Relaxed structures: Ga2ScAsS3

In Ga2ScAsS3, a fraction x of the Ga atoms was replaced by In. Every composition used one cell of 7 atoms with 2 of these sites, and the atoms and the lattice relaxed.

Ga2ScAsS3 (Cm), relaxed in LDA (VASP):
{"group": "Cm", "cell": {"a": 13.347, "b": 3.808, "c": 6.459, "beta": 99.01}, "sites": [["As", "2a", 0.073, 0.5, 0.1707], ["Ga", "2a", 0.005, 0.5, 0.4927], ["Ga", "2a", 0.4915, 0.5, 0.9857], ["S", "2a", 0.0661, 0, 0.682], ["S", "2a", 0.3244, 0.5, 0.9159], ["S", "2a", 0.3329, 0, 0.4681], ["Sc", "2a", 0.2742, 0.5, 0.2436]]}

Ga2ScAsS3 (Cm), relaxed in r2SCAN+D3(BJ)-ATM (our DFT code):
{"group": "Cm", "cell": {"a": 13.539, "b": 3.863, "c": 6.542, "beta": 99.15}, "sites": [["As", "2a", 0.0721, 0.5, 0.1722], ["Ga", "2a", 0.005, 0.5, 0.4922], ["Ga", "2a", 0.4925, 0.5, 0.9878], ["S", "2a", 0.0634, 0, 0.6809], ["S", "2a", 0.3268, 0.5, 0.9206], ["S", "2a", 0.3339, 0, 0.4624], ["Sc", "2a", 0.2735, 0.5, 0.2426]]}

InGaScAsS3 (Cm), relaxed in PBEsol (our DFT code) (doubtful: two programs disagree under PBEsol):
{"group": "Cm", "cell": {"a": 13.796, "b": 3.947, "c": 6.744, "beta": 99.6}, "sites": [["As", "2a", 0.0804, 0.5, 0.1883], ["Ga", "2a", 0.0068, 0.5, 0.4876], ["In", "2a", 0.4894, 0.5, 0.9866], ["S", "2a", 0.0631, 0, 0.667], ["S", "2a", 0.3122, 0.5, 0.9244], ["S", "2a", 0.3386, 0, 0.455], ["Sc", "2a", 0.2767, 0.5, 0.2498]]}

InGaScAsS3 (Cm), relaxed in LDA (VASP):
{"group": "Cm", "cell": {"a": 13.548, "b": 3.906, "c": 6.652, "beta": 100.87}, "sites": [["As", "2a", 0.0797, 0.5, 0.1903], ["Ga", "2a", 0.0099, 0.5, 0.4933], ["In", "2a", 0.4864, 0.5, 0.9839], ["S", "2a", 0.0681, 0, 0.6752], ["S", "2a", 0.3066, 0.5, 0.9127], ["S", "2a", 0.3394, 0, 0.4574], ["Sc", "2a", 0.2771, 0.5, 0.2458]]}

InGaScAsS3 (Cm), relaxed in r2SCAN+D3(BJ)-ATM (our DFT code):
{"group": "Cm", "cell": {"a": 13.768, "b": 3.966, "c": 6.745, "beta": 100.6}, "sites": [["As", "2a", 0.0789, 0.5, 0.1902], ["Ga", "2a", 0.0088, 0.5, 0.49], ["In", "2a", 0.4886, 0.5, 0.9853], ["S", "2a", 0.0644, 0, 0.67], ["S", "2a", 0.3104, 0.5, 0.9212], ["S", "2a", 0.3399, 0, 0.4542], ["Sc", "2a", 0.2761, 0.5, 0.2478]]}

InGaScAsS3 (Cm), relaxed in SCAN+rVV10 (VASP):
{"group": "Cm", "cell": {"a": 13.752, "b": 3.963, "c": 6.732, "beta": 100.46}, "sites": [["As", "2a", 0.0788, 0.5, 0.188], ["Ga", "2a", 0.0086, 0.5, 0.4893], ["In", "2a", 0.4885, 0.5, 0.9844], ["S", "2a", 0.0647, 0, 0.6695], ["S", "2a", 0.3104, 0.5, 0.9211], ["S", "2a", 0.3397, 0, 0.4568], ["Sc", "2a", 0.2764, 0.5, 0.2496]]}

In2ScAsS3 (Cm), relaxed in PBEsol (our DFT code) (doubtful: two programs disagree under PBEsol):
{"group": "Cm", "cell": {"a": 13.94, "b": 4.077, "c": 6.99, "beta": 99.39}, "sites": [["As", "2a", 0.0819, 0.5, 0.1743], ["In", "2a", 0.0074, 0.5, 0.4898], ["In", "2a", 0.4924, 0.5, 0.9927], ["S", "2a", 0.0662, 0, 0.6849], ["S", "2a", 0.3173, 0.5, 0.9339], ["S", "2a", 0.3258, 0, 0.4388], ["Sc", "2a", 0.2762, 0.5, 0.2443]]}

In2ScAsS3 (Cm), relaxed in LDA (VASP):
{"group": "Cm", "cell": {"a": 13.623, "b": 4.04, "c": 6.888, "beta": 100.77}, "sites": [["As", "2a", 0.0808, 0.5, 0.1753], ["In", "2a", 0.0114, 0.5, 0.4961], ["In", "2a", 0.4889, 0.5, 0.9893], ["S", "2a", 0.0727, 0, 0.6943], ["S", "2a", 0.3102, 0.5, 0.921], ["S", "2a", 0.3261, 0, 0.4417], ["Sc", "2a", 0.277, 0.5, 0.2411]]}

In2ScAsS3 (Cm), relaxed in SCAN+rVV10 (VASP):
{"group": "Cm", "cell": {"a": 13.857, "b": 4.094, "c": 6.971, "beta": 101.28}, "sites": [["As", "2a", 0.0799, 0.5, 0.1758], ["In", "2a", 0.0128, 0.5, 0.4949], ["In", "2a", 0.4891, 0.5, 0.9911], ["S", "2a", 0.0686, 0, 0.6936], ["S", "2a", 0.3121, 0.5, 0.9241], ["S", "2a", 0.3284, 0, 0.4386], ["Sc", "2a", 0.2764, 0.5, 0.2406]]}
